Relaxed point defects in OsIrTeSSbSe (Pc)

Each is one defect in a periodic cell, named by the atoms that it adds and removes. Nearby atoms may have rearranged, and its site needn't be the most stable one. Unless it was free, the lattice is the bulk crystal's, which may come from another functional.

Ir in place of one Te atom (Ir9Os8S8Sb8Se8Te7, charge -1), loosely relaxed in r2SCAN+rVV10:
48
Lattice="-5.9835 -6.1177 6.1243 5.9835 -6.1177 -6.1243 6.2961 -6.1177 6.1247" pbc="T T T"
Sb 5.267 -6.928 -2.359
S 3.694 -3.823 -2.359
Se 6.815 -9.973 -0.77
Te 2.272 -6.939 -0.784
Os 9.163 -10.619 -0.073
Os 3.017 -4.495 -0.092
Os 3.019 -10.605 -0.031
Ir 6.043 -7.711 -0.002
Sb 11.495 -11.438 0.744
S 3.785 -8.436 0.691
Sb 5.316 -5.325 0.712
Sb 5.289 -11.468 0.77
Te 8.497 -11.436 2.296
Ir 2.442 -11.328 2.334
Se 0.765 -8.442 2.274
Se 6.899 -8.428 2.279
Te 2.342 -5.323 2.283
Se 0.777 -2.295 2.268
Os 9.247 -13.875 2.97
Os 3.123 -13.848 2.961
Os 3.083 -7.764 2.952
Ir 0.019 -10.667 3.079
Ir 6.133 -10.682 3.074
Ir -0.018 -4.558 3.07
S 3.753 -10.043 3.658
Sb 5.402 -13.046 3.792
Sb -0.747 -6.943 3.781
Sb 5.388 -6.948 3.78
S -2.282 -3.825 3.761
S 3.851 -3.809 3.751
Se 6.979 -16.071 5.337
Te 2.41 -13.032 5.304
Se 6.964 -9.959 5.342
Se 0.837 -9.95 5.339
Te 2.426 -6.944 5.343
Te -3.722 -6.929 5.387
Os 3.155 -10.632 6.029
Ir 6.199 -13.828 6.135
Ir 0.055 -7.71 6.134
Ir 6.194 -7.709 6.13
S 3.921 -14.545 6.812
Sb 5.462 -11.445 6.846
S -2.207 -8.435 6.81
S 3.934 -8.431 6.803
Te 2.498 -11.442 8.401
Se 0.924 -8.421 8.41
Os 3.242 -13.868 9.106
Ir 0.139 -10.676 9.187

Ir in place of one Te atom (Ir9Os8S8Sb8Se8Te7, charge -3), loosely relaxed in r2SCAN+rVV10:
48
Lattice="-5.9835 -6.1177 6.1243 5.9835 -6.1177 -6.1243 6.2961 -6.1177 6.1247" pbc="T T T"
Se 6.776 -8.396 -3.841
S 3.734 -9.894 -2.326
Sb 5.265 -6.909 -2.333
S 3.739 -3.786 -2.324
Se 6.839 -9.943 -0.765
Te 2.254 -6.881 -0.808
Os 9.19 -10.583 -0.085
Os 3.04 -4.463 -0.092
Os 3.028 -10.586 -0.034
Ir 6.049 -7.695 0.015
S 3.809 -8.445 0.738
Sb 5.321 -5.313 0.733
Sb 5.292 -11.452 0.776
Te 8.486 -11.454 2.265
Se 0.776 -8.44 2.281
Se 6.918 -8.426 2.286
Te 2.339 -5.342 2.264
Ir 2.474 -11.33 2.369
Os 3.097 -7.779 2.95
Os 9.265 -13.881 2.973
Os 3.143 -13.839 2.961
Ir 0.022 -10.655 3.098
Ir 6.127 -10.673 3.082
Ir -0.013 -4.541 3.078
S 3.783 -10.034 3.693
Sb 5.416 -13.041 3.801
Sb -0.741 -6.926 3.793
Sb 5.387 -6.943 3.796
S 3.878 -3.786 3.78
Te 2.41 -12.994 5.293
Se 6.988 -9.931 5.348
Te 2.41 -6.894 5.328
Se 6.997 -16.046 5.351
Se 0.856 -9.921 5.354
Te -3.724 -6.889 5.378
Os 3.183 -10.6 6.044
Ir 6.195 -13.813 6.145
Ir 0.052 -7.693 6.143
Ir 6.198 -7.698 6.145
S 3.956 -14.563 6.842
S -2.17 -8.443 6.846
S 3.959 -8.447 6.849
Sb 5.517 -17.544 6.89
Sb 5.476 -11.432 6.859
Te 2.502 -11.45 8.405
Se 0.943 -8.428 8.414
Os 3.257 -13.861 9.104
Ir 0.144 -10.671 9.206

Ir in place of one Te atom (Ir9Os8S8Sb8Se8Te7, charge +2, atomic moments summing to 0.9 μB), loosely relaxed in r2SCAN+rVV10:
48
Lattice="-5.9835 -6.1177 6.1243 5.9835 -6.1177 -6.1243 6.2961 -6.1177 6.1247" pbc="T T T"
Sb 5.27 -6.914 -2.342
S 3.697 -3.806 -2.35
Se 6.829 -9.951 -0.76
Te 2.274 -6.921 -0.766
Os 9.183 -10.602 -0.073
Os 3.031 -4.471 -0.081
Ir 6.046 -7.702 0.013
Os 2.946 -10.637 0.081
Sb 11.503 -11.453 0.746
S 3.778 -8.4 0.71
Sb 5.333 -5.314 0.727
Sb 5.337 -11.452 0.762
Te 8.519 -11.423 2.293
Se 0.769 -8.412 2.274
Se 6.916 -8.422 2.284
Te 2.365 -5.286 2.308
Se 0.76 -2.293 2.269
Ir 2.544 -11.333 2.375
Os 3.048 -13.687 2.883
Os 9.248 -13.852 2.99
Ir 0.155 -10.691 3.041
Os 3.085 -7.749 2.965
Ir 6.158 -10.672 3.078
Ir 0.005 -4.542 3.094
S 3.813 -9.989 3.724
Sb 5.425 -13.049 3.798
Sb -0.735 -6.93 3.789
Sb 5.398 -6.945 3.784
S -2.265 -3.801 3.765
S 3.88 -3.827 3.781
Se 6.99 -16.058 5.346
Te 2.405 -13.013 5.348
Se 6.978 -9.962 5.344
Se 0.849 -9.937 5.348
Te -3.737 -6.951 5.382
Te 2.435 -6.938 5.36
Os 3.175 -10.612 6.047
Ir 6.198 -13.822 6.144
Ir 0.054 -7.701 6.136
Ir 6.189 -7.725 6.136
S 3.93 -14.535 6.812
S -2.195 -8.407 6.789
S 3.934 -8.422 6.818
Sb 5.48 -11.434 6.867
Te 2.518 -11.42 8.428
Se 0.925 -8.414 8.41
Os 3.257 -13.855 9.1
Ir 0.161 -10.667 9.207

Ir in place of one Te atom (Ir9Os8S8Sb8Se8Te7, charge +4, atomic moments summing to 0.9 μB), loosely relaxed in r2SCAN+rVV10:
48
Lattice="-5.9835 -6.1177 6.1243 5.9835 -6.1177 -6.1243 6.2961 -6.1177 6.1247" pbc="T T T"
Sb 5.268 -6.913 -2.341
S 3.671 -3.802 -2.344
Se 6.831 -9.946 -0.764
Te 2.275 -6.918 -0.765
Os 9.174 -10.596 -0.074
Os 3.021 -4.453 -0.084
Ir 6.049 -7.704 0.013
Os 2.94 -10.647 0.091
Sb 5.339 -11.458 0.749
Sb 11.493 -11.447 0.736
S 3.787 -8.393 0.7
Sb 5.329 -5.32 0.73
Te 8.506 -11.43 2.292
Se 0.762 -8.392 2.262
Se 6.912 -8.426 2.277
Te 2.367 -5.283 2.318
Se 0.766 -2.293 2.267
Ir 2.562 -11.321 2.385
Os 3.048 -13.676 2.856
Os 9.257 -13.85 2.983
Ir 0.231 -10.7 3.022
Os 3.094 -7.802 2.967
Ir 6.141 -10.675 3.077
Ir 0.004 -4.535 3.098
Sb 5.434 -13.059 3.804
S 3.799 -9.959 3.756
Sb -0.738 -6.929 3.795
Sb 5.399 -6.931 3.779
S -2.261 -3.799 3.762
S 3.884 -3.837 3.787
Se 6.997 -16.05 5.345
Se 6.977 -9.969 5.347
Se 0.833 -9.945 5.346
Te 2.412 -13.018 5.356
Te -3.74 -6.952 5.373
Te 2.43 -6.942 5.361
Os 3.18 -10.603 6.038
Ir 6.201 -13.821 6.145
Ir 0.045 -7.712 6.138
Ir 6.178 -7.732 6.138
S 3.931 -14.531 6.81
S -2.188 -8.412 6.796
S 3.93 -8.429 6.828
Sb 5.479 -11.437 6.882
Te 2.518 -11.413 8.437
Se 0.929 -8.416 8.413
Os 3.248 -13.865 9.095
Ir 0.158 -10.662 9.208

Ir in place of one Se atom (Ir9Os8S8Sb8Se7Te8, charge +1), loosely relaxed in r2SCAN+rVV10:
48
Lattice="-5.9835 -6.1177 6.1243 5.9835 -6.1177 -6.1243 6.2961 -6.1177 6.1247" pbc="T T T"
S 3.713 -3.82 -2.352
Sb 5.261 -6.907 -2.337
Se 6.842 -9.944 -0.776
Te 2.286 -6.923 -0.779
Os 3.036 -10.601 -0.096
Os 9.179 -10.611 -0.091
Os 3.034 -4.497 -0.085
Ir 6.065 -7.7 0.015
Sb 5.337 -11.429 0.726
S 3.774 -8.436 0.673
Sb 5.333 -5.319 0.728
Te 2.356 -11.417 2.274
Te 8.506 -11.429 2.289
Se 6.907 -8.41 2.277
Ir 0.767 -8.318 2.268
Te 2.349 -5.317 2.284
Se 0.775 -2.283 2.287
Os 3.111 -13.865 2.963
Os 9.256 -13.872 2.975
Os 3.062 -7.811 2.967
Ir 0.002 -10.583 3.088
Ir 6.145 -10.645 3.07
Ir 0.003 -4.527 3.088
Sb 5.405 -13.026 3.765
S 3.894 -9.957 3.77
Sb -0.691 -6.942 3.785
Sb 5.413 -6.914 3.815
S -2.26 -3.824 3.753
S 3.871 -3.821 3.751
Se 7.01 -16.077 5.327
Te 2.443 -13.051 5.348
Te -3.691 -6.937 5.35
Se 0.867 -9.945 5.368
Se 6.995 -9.943 5.351
Te 2.434 -6.939 5.372
Os 3.196 -10.609 6.036
Ir 6.213 -13.837 6.138
Ir 0.077 -7.703 6.175
Ir 6.216 -7.692 6.151
S 3.935 -14.554 6.813
S -2.195 -8.421 6.828
S 3.955 -8.423 6.82
Sb 5.501 -17.533 6.86
Sb 5.497 -11.428 6.856
Te 2.519 -11.441 8.415
Se 0.94 -8.416 8.425
Os 3.259 -13.886 9.098
Ir 0.148 -10.659 9.197

Ir in place of one Se atom (Ir9Os8S8Sb8Se7Te8, charge +3), loosely relaxed in r2SCAN+rVV10:
48
Lattice="-5.9835 -6.1177 6.1243 5.9835 -6.1177 -6.1243 6.2961 -6.1177 6.1247" pbc="T T T"
Se 6.763 -8.385 -3.852
S 3.717 -3.835 -2.365
Sb 5.247 -6.927 -2.327
Se 6.849 -9.937 -0.774
Te 2.291 -6.92 -0.791
Os 3.047 -10.601 -0.099
Os 9.187 -10.596 -0.091
Os 3.04 -4.5 -0.096
Ir 6.069 -7.699 0.023
Ir -0.053 -7.721 0.069
Sb 5.349 -11.421 0.74
Sb 11.486 -11.435 0.708
S 3.777 -8.449 0.681
Sb 5.343 -5.312 0.724
Se 6.918 -14.532 2.306
Te 2.378 -11.433 2.264
Te 8.512 -11.423 2.289
Se 6.921 -8.419 2.283
Te 2.345 -5.294 2.28
Ir 0.686 -8.323 2.35
Os 2.973 -7.835 2.938
Os 3.102 -13.876 2.961
Os 9.244 -13.869 2.966
Ir 0.021 -10.609 3.062
Ir 6.149 -10.645 3.083
Ir -0.003 -4.494 3.093
S 3.877 -3.829 3.746
Sb 5.41 -13.032 3.789
S 3.898 -9.966 3.774
Sb -0.726 -6.877 3.848
Sb 5.398 -6.922 3.784
S -2.269 -3.823 3.754
Se 7.021 -16.076 5.333
Te 2.436 -13.041 5.341
Te -3.69 -6.944 5.347
Se 7.005 -9.953 5.35
Se 0.877 -9.946 5.357
Te 2.453 -6.929 5.391
Os 3.201 -10.601 6.02
Ir 6.213 -7.708 6.134
Ir 0.09 -7.697 6.173
S 3.919 -14.557 6.803
S -2.183 -8.423 6.818
S 3.955 -8.426 6.814
Sb 5.499 -11.415 6.859
Te 2.523 -11.433 8.405
Os 3.285 -13.898 9.065
Ir 0.15 -10.659 9.195

Ir in place of one Se atom (Ir9Os8S8Sb8Se7Te8, charge +5), loosely relaxed in r2SCAN+rVV10:
48
Lattice="-5.9835 -6.1177 6.1243 5.9835 -6.1177 -6.1243 6.2961 -6.1177 6.1247" pbc="T T T"
Sb 5.266 -6.925 -2.35
S 3.675 -3.844 -2.335
Se 6.824 -9.942 -0.789
Te 2.295 -6.882 -0.803
Os 9.166 -10.589 -0.097
Os 3.023 -4.49 -0.092
Os 2.945 -10.509 0.019
Ir 6.082 -7.691 0.022
Ir -0.078 -7.714 0.132
S 3.868 -8.378 0.647
Sb 5.342 -11.431 0.71
Sb 11.438 -11.449 0.717
Sb 5.327 -5.316 0.716
Ir 1.321 -8.962 1.734
Te 2.431 -11.487 2.347
Te 8.487 -11.42 2.281
Se 6.915 -8.414 2.287
Te 2.341 -5.289 2.291
Se 0.77 -2.296 2.29
Os 3.121 -13.892 3.001
Os 9.249 -13.864 2.967
Os 2.979 -7.809 2.957
Ir 6.138 -10.652 3.086
Ir -0.032 -10.514 3.087
Ir -0.003 -4.558 3.072
Sb -0.585 -7.053 3.661
S -2.282 -3.825 3.739
S 3.866 -3.847 3.746
Sb 5.438 -13.055 3.793
S 3.912 -9.985 3.816
Sb 5.412 -6.953 3.79
Se 6.959 -16.107 5.293
Se 6.995 -9.94 5.343
Te 2.446 -13.05 5.368
Se 0.854 -9.945 5.37
Te -3.671 -6.949 5.36
Te 2.441 -6.917 5.394
Os 3.189 -10.605 6.019
Ir 0.086 -7.719 6.123
Ir 6.211 -7.702 6.153
S 3.913 -14.553 6.811
Sb 5.474 -11.396 6.843
S -2.182 -8.427 6.817
S 3.949 -8.419 6.823
Te 2.511 -11.438 8.426
Se 0.926 -8.418 8.407
Os 3.321 -13.908 9.082
Ir 0.114 -10.671 9.189

Ir in place of one Se atom (Ir9Os8S8Sb8Se7Te8, charge +4, atomic moments summing to 1 μB), loosely relaxed in r2SCAN+rVV10:
48
Lattice="-5.9835 -6.1177 6.1243 5.9835 -6.1177 -6.1243 6.2961 -6.1177 6.1247" pbc="T T T"
S 3.693 -3.835 -2.352
Sb 5.26 -6.923 -2.338
Se 6.824 -9.952 -0.789
Te 2.284 -6.873 -0.797
Os 9.169 -10.596 -0.086
Os 3.035 -4.481 -0.093
Os 2.941 -10.508 0.026
Ir 6.079 -7.7 0.021
Ir -0.092 -7.688 0.103
Sb 11.44 -11.453 0.727
Sb 5.334 -11.434 0.711
S 3.859 -8.38 0.654
Sb 5.332 -5.319 0.716
Ir 1.31 -8.941 1.726
Te 8.49 -11.418 2.288
Se 6.911 -8.417 2.285
Te 2.341 -5.296 2.287
Se 0.765 -2.3 2.295
Te 2.419 -11.497 2.358
Os 3.12 -13.901 2.992
Os 9.247 -13.866 2.978
Os 2.998 -7.793 2.974
Ir 6.135 -10.654 3.087
Ir -0.004 -10.564 3.096
Ir 0.003 -4.568 3.067
Sb -0.58 -7.084 3.62
S -2.281 -3.828 3.742
Sb 5.429 -13.054 3.779
S 3.9 -9.972 3.807
Sb 5.418 -6.95 3.791
S 3.861 -3.852 3.755
Se 6.954 -16.101 5.301
Se 7.003 -9.933 5.34
Te 2.451 -13.058 5.366
Se 0.857 -9.947 5.37
Te -3.672 -6.942 5.364
Te 2.448 -6.913 5.391
Os 3.187 -10.599 6.023
Ir 0.089 -7.716 6.111
Ir 6.211 -7.701 6.155
S 3.922 -14.548 6.825
Sb 5.474 -11.386 6.839
S -2.178 -8.425 6.814
S 3.947 -8.417 6.832
Te 2.513 -11.44 8.422
Se 0.924 -8.414 8.401
Os 3.295 -13.892 9.092
Ir 0.122 -10.671 9.187

Ir in place of one S atom (Ir9Os8S7Sb8Se8Te8, charge +1), loosely relaxed in r2SCAN+rVV10:
48
Lattice="-5.9835 -6.1177 6.1243 5.9835 -6.1177 -6.1243 6.2961 -6.1177 6.1247" pbc="T T T"
Se 6.788 -8.382 -3.819
Sb 5.273 -6.902 -2.313
S 3.719 -3.807 -2.339
Se 6.864 -9.924 -0.754
Te 2.296 -6.907 -0.75
Os 3.068 -10.587 -0.114
Os 9.205 -10.593 -0.08
Os 3.043 -4.46 -0.072
Ir 6.076 -7.676 0.039
Sb 5.358 -11.409 0.743
S 3.811 -8.418 0.69
Se 6.944 -14.518 2.314
Te 2.383 -11.38 2.334
Te 8.535 -11.412 2.309
Se 0.767 -8.361 2.3
Se 6.924 -8.403 2.31
Te 2.359 -5.261 2.306
Os 3.153 -13.885 2.989
Os 9.282 -13.857 3
Os 3.119 -7.783 2.997
Ir 6.173 -10.652 3.07
Ir -0.004 -10.634 3.108
Ir -0.007 -4.512 3.109
Sb 5.44 -13.021 3.805
Ir 3.818 -9.918 3.813
Sb -0.73 -6.902 3.831
Sb 5.434 -6.896 3.825
S -2.254 -3.804 3.79
S 3.891 -3.782 3.78
Se 7.016 -16.042 5.37
Te 2.463 -13.051 5.378
Se 0.852 -9.913 5.376
Se 6.989 -9.926 5.371
Te -3.689 -6.921 5.382
Te 2.444 -6.908 5.384
Os 3.215 -10.581 6.035
Ir 6.222 -13.795 6.162
Ir 0.094 -7.676 6.171
Ir 6.221 -7.674 6.177
S 3.958 -14.526 6.844
S -2.176 -8.409 6.842
Sb 5.519 -17.517 6.884
Sb -0.641 -11.408 6.875
Sb 5.512 -11.421 6.896
S 3.967 -8.363 6.878
Te 2.504 -11.442 8.459
Os 3.271 -13.863 9.129
Ir 0.15 -10.638 9.231

Ir in place of one S atom (Ir9Os8S7Sb8Se8Te8, charge +3), loosely relaxed in r2SCAN+rVV10:
48
Lattice="-5.9835 -6.1177 6.1243 5.9835 -6.1177 -6.1243 6.2961 -6.1177 6.1247" pbc="T T T"
Se 6.782 -8.389 -3.814
Sb 5.26 -6.901 -2.313
S 3.726 -3.787 -2.318
Se 6.855 -9.914 -0.758
Te 2.293 -6.908 -0.743
Os 3.057 -10.577 -0.111
Os 9.19 -10.583 -0.072
Os 3.048 -4.456 -0.063
Ir 6.075 -7.674 0.045
Ir -0.057 -1.556 0.057
Sb 5.364 -11.398 0.74
S 3.818 -8.407 0.686
Se 6.936 -14.507 2.314
Te 2.332 -11.435 2.27
Te 8.529 -11.416 2.308
Se 0.774 -8.362 2.306
Se 6.945 -8.39 2.305
Te 2.362 -5.266 2.317
Os 3.141 -13.887 2.993
Os 9.274 -13.857 2.99
Os 3.143 -7.841 3.031
Ir -0.03 -10.623 3.114
Ir 6.143 -10.598 3.128
Ir -0.005 -4.511 3.113
Ir 3.816 -10.002 3.735
Sb 5.434 -13.028 3.819
Sb -0.717 -6.899 3.837
Sb 5.45 -6.892 3.836
S -2.256 -3.801 3.778
S 3.894 -3.796 3.78
Se 7.016 -16.041 5.363
Te 2.457 -13.054 5.376
Se 0.856 -9.902 5.37
Se 6.997 -9.935 5.382
Te -3.672 -6.918 5.368
Te 2.444 -6.898 5.394
Os 3.227 -10.542 5.981
Ir 6.221 -13.798 6.17
Ir 0.097 -7.676 6.182
S 3.96 -14.517 6.838
Sb 5.507 -17.511 6.886
Sb -0.639 -11.411 6.877
Sb 5.513 -11.427 6.912
S -2.173 -8.406 6.852
S 3.987 -8.38 6.878
Te 2.512 -11.424 8.454
Os 3.283 -13.87 9.117
Ir 0.148 -10.629 9.229

Ir in place of one S atom (Ir9Os8S7Sb8Se8Te8, charge +5), loosely relaxed in r2SCAN+rVV10:
48
Lattice="-5.9835 -6.1177 6.1243 5.9835 -6.1177 -6.1243 6.2961 -6.1177 6.1247" pbc="T T T"
S 3.719 -3.8 -2.351
Sb 5.247 -6.912 -2.321
Se 6.851 -9.927 -0.771
Te 2.284 -6.928 -0.739
Se 0.771 -3.907 -0.682
Os 9.178 -10.594 -0.092
Os 3.073 -4.48 -0.084
Os 3.041 -10.58 -0.046
Ir 6.063 -7.683 0.026
Sb 5.356 -11.426 0.731
Sb 11.489 -11.437 0.712
S 3.803 -8.425 0.684
Se 6.909 -14.495 2.313
Te 2.348 -11.433 2.275
Te 8.538 -11.415 2.298
Se 0.774 -8.377 2.28
Se 6.957 -8.378 2.261
Te 2.372 -5.291 2.328
Se 0.754 -2.284 2.276
Os 9.238 -13.864 3.004
Os 3.106 -13.841 2.95
Os 3.125 -7.902 3.031
Ir 0.025 -10.658 3.088
Ir 6.152 -10.612 3.093
Ir -0.004 -4.53 3.104
Sb 5.451 -6.844 3.719
Sb 5.412 -13.026 3.808
Sb -0.729 -6.916 3.816
S -2.266 -3.813 3.786
S 3.868 -3.793 3.75
Ir 4.464 -9.411 4.346
Se 0.848 -9.908 5.345
Se 7.002 -16.052 5.357
Te 2.424 -13.048 5.36
Te -3.71 -6.961 5.353
Te 2.387 -6.886 5.399
Os 3.185 -10.54 5.983
Ir 6.082 -7.819 6.08
Ir 6.204 -13.814 6.159
Ir 0.058 -7.687 6.166
S 3.954 -14.526 6.823
S -2.193 -8.419 6.825
Sb 5.481 -11.476 6.923
Sb -0.618 -11.408 6.864
S 3.871 -8.348 6.942
Te 2.531 -11.414 8.457
Os 3.278 -13.867 9.104
Ir 0.16 -10.611 9.21

Ir in place of one S atom (Ir9Os8S7Sb8Se8Te8, charge -1), loosely relaxed in r2SCAN+rVV10:
48
Lattice="-5.9835 -6.1177 6.1243 5.9835 -6.1177 -6.1243 6.2961 -6.1177 6.1247" pbc="T T T"
Se 6.784 -8.384 -3.818
S 3.732 -9.922 -2.312
Sb 5.276 -6.903 -2.317
S 3.725 -3.811 -2.342
Se 6.86 -9.926 -0.759
Te 2.294 -6.906 -0.763
Os 3.066 -10.568 -0.08
Os 9.2 -10.594 -0.073
Os 3.047 -4.456 -0.074
Ir 6.064 -7.68 0.038
Sb 5.356 -11.41 0.746
S 3.798 -8.401 0.715
Se 6.944 -14.521 2.31
Te 8.551 -11.43 2.297
Se 0.766 -8.387 2.299
Se 6.931 -8.402 2.31
Te 2.349 -5.267 2.295
Te 2.441 -11.343 2.382
Os 3.147 -13.873 3.009
Os 9.286 -13.859 2.989
Os 3.078 -7.697 2.967
Ir 6.21 -10.677 3.062
Ir -0.006 -10.638 3.101
Ir -0.006 -4.514 3.098
Sb 5.43 -13.019 3.804
Ir 3.91 -9.891 3.808
Sb -0.723 -6.904 3.813
Sb 5.407 -6.921 3.809
S 3.88 -3.785 3.785
Se 7.016 -16.042 5.37
Te 2.444 -13.037 5.377
Se 0.849 -9.927 5.37
Se 6.998 -9.929 5.366
Te -3.684 -6.9 5.387
Te 2.443 -6.902 5.364
Os 3.16 -10.633 6.091
Ir 6.223 -13.793 6.161
Ir 0.084 -7.678 6.162
Ir 6.227 -7.676 6.16
S -2.18 -8.398 6.847
Sb 5.521 -17.524 6.878
S 3.955 -14.525 6.85
Sb -0.646 -11.411 6.882
Sb 5.485 -11.418 6.879
S 3.966 -8.402 6.857
Te 2.51 -11.434 8.465
Os 3.279 -13.868 9.144
Ir 0.153 -10.65 9.235

Ir in place of one S atom (Ir9Os8S7Sb8Se8Te8, charge +2, atomic moments summing to 0.9 μB), loosely relaxed in r2SCAN+rVV10:
48
Lattice="-5.9835 -6.1177 6.1243 5.9835 -6.1177 -6.1243 6.2961 -6.1177 6.1247" pbc="T T T"
Se 6.787 -8.385 -3.812
Sb 5.266 -6.901 -2.31
S 3.718 -3.794 -2.33
Se 6.858 -9.92 -0.754
Te 2.295 -6.907 -0.749
Os 3.064 -10.584 -0.112
Os 9.195 -10.586 -0.078
Os 3.051 -4.463 -0.069
Ir 6.075 -7.676 0.043
Sb 5.361 -11.402 0.747
S 3.812 -8.412 0.69
Se 6.939 -14.515 2.315
Te 2.338 -11.416 2.29
Te 8.531 -11.415 2.306
Se 0.768 -8.36 2.304
Se 6.938 -8.393 2.309
Te 2.362 -5.266 2.31
Os 3.151 -13.882 2.987
Os 9.279 -13.857 2.993
Os 3.132 -7.818 3.019
Ir -0.025 -10.627 3.11
Ir 6.161 -10.617 3.108
Ir -0.006 -4.511 3.111
Sb 5.44 -13.023 3.813
Ir 3.812 -9.978 3.759
Sb -0.722 -6.898 3.836
Sb 5.441 -6.895 3.836
S -2.255 -3.802 3.783
S 3.89 -3.788 3.777
Se 7.016 -16.041 5.369
Te 2.458 -13.055 5.376
Se 0.854 -9.907 5.372
Se 6.999 -9.926 5.385
Te -3.682 -6.918 5.374
Te 2.446 -6.903 5.393
Os 3.225 -10.561 6.006
Ir 6.223 -13.795 6.165
Ir 0.097 -7.675 6.178
Ir 6.231 -7.673 6.184
S 3.961 -14.519 6.84
S -2.175 -8.406 6.844
Sb 5.509 -17.515 6.883
Sb -0.635 -11.409 6.877
Sb 5.515 -11.424 6.903
S 3.978 -8.375 6.877
Te 2.508 -11.43 8.453
Os 3.28 -13.861 9.121
Ir 0.148 -10.636 9.232

Ir in place of one S atom (Ir9Os8S7Sb8Se8Te8, charge +4, atomic moments summing to 0.9 μB), loosely relaxed in r2SCAN+rVV10:
48
Lattice="-5.9835 -6.1177 6.1243 5.9835 -6.1177 -6.1243 6.2961 -6.1177 6.1247" pbc="T T T"
Se 6.764 -8.382 -3.851
Sb 5.263 -6.906 -2.331
S 3.722 -3.802 -2.347
Se 6.855 -9.926 -0.776
Te 2.284 -6.925 -0.752
Se 0.743 -3.906 -0.719
Os 3.054 -10.558 -0.053
Os 9.19 -10.588 -0.097
Os 3.06 -4.479 -0.074
Ir 6.065 -7.682 0.021
Sb 5.354 -11.423 0.721
S 3.796 -8.421 0.676
Se 6.923 -14.509 2.311
Te 8.555 -11.424 2.289
Se 0.744 -8.361 2.274
Se 6.951 -8.388 2.264
Te 2.364 -5.288 2.323
Te 2.463 -11.301 2.398
Os 3.134 -13.866 2.973
Os 9.255 -13.864 2.99
Os 3.08 -7.891 3.003
Ir 0.018 -10.638 3.098
Ir 6.191 -10.64 3.069
Ir -0.009 -4.523 3.097
Sb 5.431 -6.878 3.729
Sb 5.423 -13.034 3.802
Sb -0.742 -6.904 3.825
S -2.265 -3.814 3.791
S 3.87 -3.786 3.752
Ir 4.355 -9.5 4.239
Se 7.006 -16.055 5.36
Te 2.432 -13.063 5.365
Se 0.836 -9.911 5.358
Te -3.713 -6.937 5.384
Te 2.39 -6.889 5.395
Os 3.155 -10.568 6.006
Ir 6.095 -7.803 6.082
Ir 6.204 -13.811 6.155
Ir 0.06 -7.685 6.169
S 3.955 -14.531 6.832
S -2.195 -8.421 6.839
Sb 5.522 -17.55 6.856
Sb 5.476 -11.469 6.911
Sb -0.631 -11.417 6.868
S 3.884 -8.368 6.911
Te 2.528 -11.424 8.469
Os 3.272 -13.867 9.123
Ir 0.152 -10.627 9.214

Os in place of one Ir atom (Ir7Os9S8Sb8Se8Te8, charge +1), loosely relaxed in r2SCAN+rVV10:
48
Lattice="-5.9835 -6.1177 6.1243 5.9835 -6.1177 -6.1243 6.2961 -6.1177 6.1247" pbc="T T T"
S 3.747 -3.831 -2.366
Sb 5.251 -6.928 -2.332
Se 6.838 -9.956 -0.761
Te 2.278 -6.926 -0.775
Os 3.03 -10.606 -0.089
Os 9.181 -10.612 -0.107
Os 3.026 -4.479 -0.087
Ir 6.059 -7.695 0.019
Sb 11.475 -11.429 0.745
S 3.777 -8.416 0.693
Sb 5.334 -5.306 0.724
Sb 5.332 -11.413 0.774
Te 2.366 -11.425 2.292
Te 8.49 -11.423 2.31
Se 0.761 -8.409 2.302
Se 6.919 -8.433 2.262
Te 2.352 -5.309 2.283
Se 0.768 -2.293 2.292
Os 3.106 -13.885 2.967
Os 9.25 -13.879 2.975
Os 3.106 -7.745 2.963
Ir 0.005 -10.662 3.082
Ir -0.012 -4.537 3.082
Os 6.156 -10.626 3.17
S 3.855 -3.823 3.746
Sb 5.397 -13.051 3.758
S 3.895 -9.943 3.767
Sb -0.739 -6.908 3.803
Sb 5.395 -6.931 3.809
S -2.285 -3.826 3.763
Te 2.436 -13.049 5.34
Se 6.986 -16.059 5.36
Se 0.852 -9.941 5.353
Se 7.022 -9.919 5.355
Te -3.706 -6.928 5.352
Te 2.428 -6.931 5.354
Os 3.18 -10.608 6.04
Ir 6.208 -13.811 6.143
Ir 0.061 -7.693 6.147
Ir 6.203 -7.701 6.152
S 3.947 -14.547 6.802
S -2.202 -8.415 6.819
S 3.932 -8.415 6.826
Sb 5.468 -11.432 6.854
Te 2.51 -11.439 8.413
Se 0.935 -8.418 8.415
Os 3.255 -13.893 9.076
Ir 0.141 -10.67 9.206

Os in place of one Sb atom (Ir8Os9S8Sb7Se8Te8, charge +1, atomic moments summing to 1.9 μB), loosely relaxed in r2SCAN+rVV10:
48
Lattice="-5.9835 -6.1177 6.1243 5.9835 -6.1177 -6.1243 6.2961 -6.1177 6.1247" pbc="T T T"
Sb 5.248 -6.914 -2.345
S 3.695 -3.801 -2.347
Se 6.817 -9.932 -0.748
Te 2.267 -6.901 -0.747
Os 3.013 -10.582 -0.063
Os 9.15 -10.576 -0.053
Os 3.014 -4.455 -0.057
Ir 6.027 -7.685 0.022
Sb 5.315 -11.42 0.748
Sb 11.453 -11.394 0.723
S 3.784 -8.417 0.697
Sb 5.298 -5.319 0.742
Te 2.347 -11.404 2.31
Te 8.481 -11.411 2.322
Se 0.789 -8.382 2.309
Se 6.825 -8.354 2.35
Te 2.358 -5.27 2.319
Se 0.761 -2.281 2.274
Os 9.238 -13.864 3.008
Os 3.099 -13.85 2.999
Os 3.26 -7.711 3.024
Ir 6.107 -10.652 3.107
Ir -0.01 -10.645 3.096
Ir -0.023 -4.534 3.099
Os 5.475 -6.981 3.737
Sb 5.407 -13.056 3.802
S 3.882 -9.937 3.806
Sb -0.737 -6.917 3.808
S -2.29 -3.812 3.772
S 3.819 -3.802 3.796
Se 6.985 -16.039 5.366
Te 2.417 -13.029 5.375
Se 0.831 -9.933 5.375
Se 6.98 -9.935 5.368
Te -3.73 -6.896 5.363
Te 2.467 -6.897 5.394
Os 3.167 -10.581 6.061
Ir 0.062 -7.683 6.147
Ir 6.142 -7.666 6.067
Ir 6.207 -13.791 6.158
S 3.914 -14.513 6.844
S -2.21 -8.398 6.834
S 3.913 -8.409 6.844
Sb 5.469 -11.412 6.875
Te 2.492 -11.422 8.433
Se 0.918 -8.432 8.429
Os 3.245 -13.845 9.13
Ir 0.095 -10.731 9.243
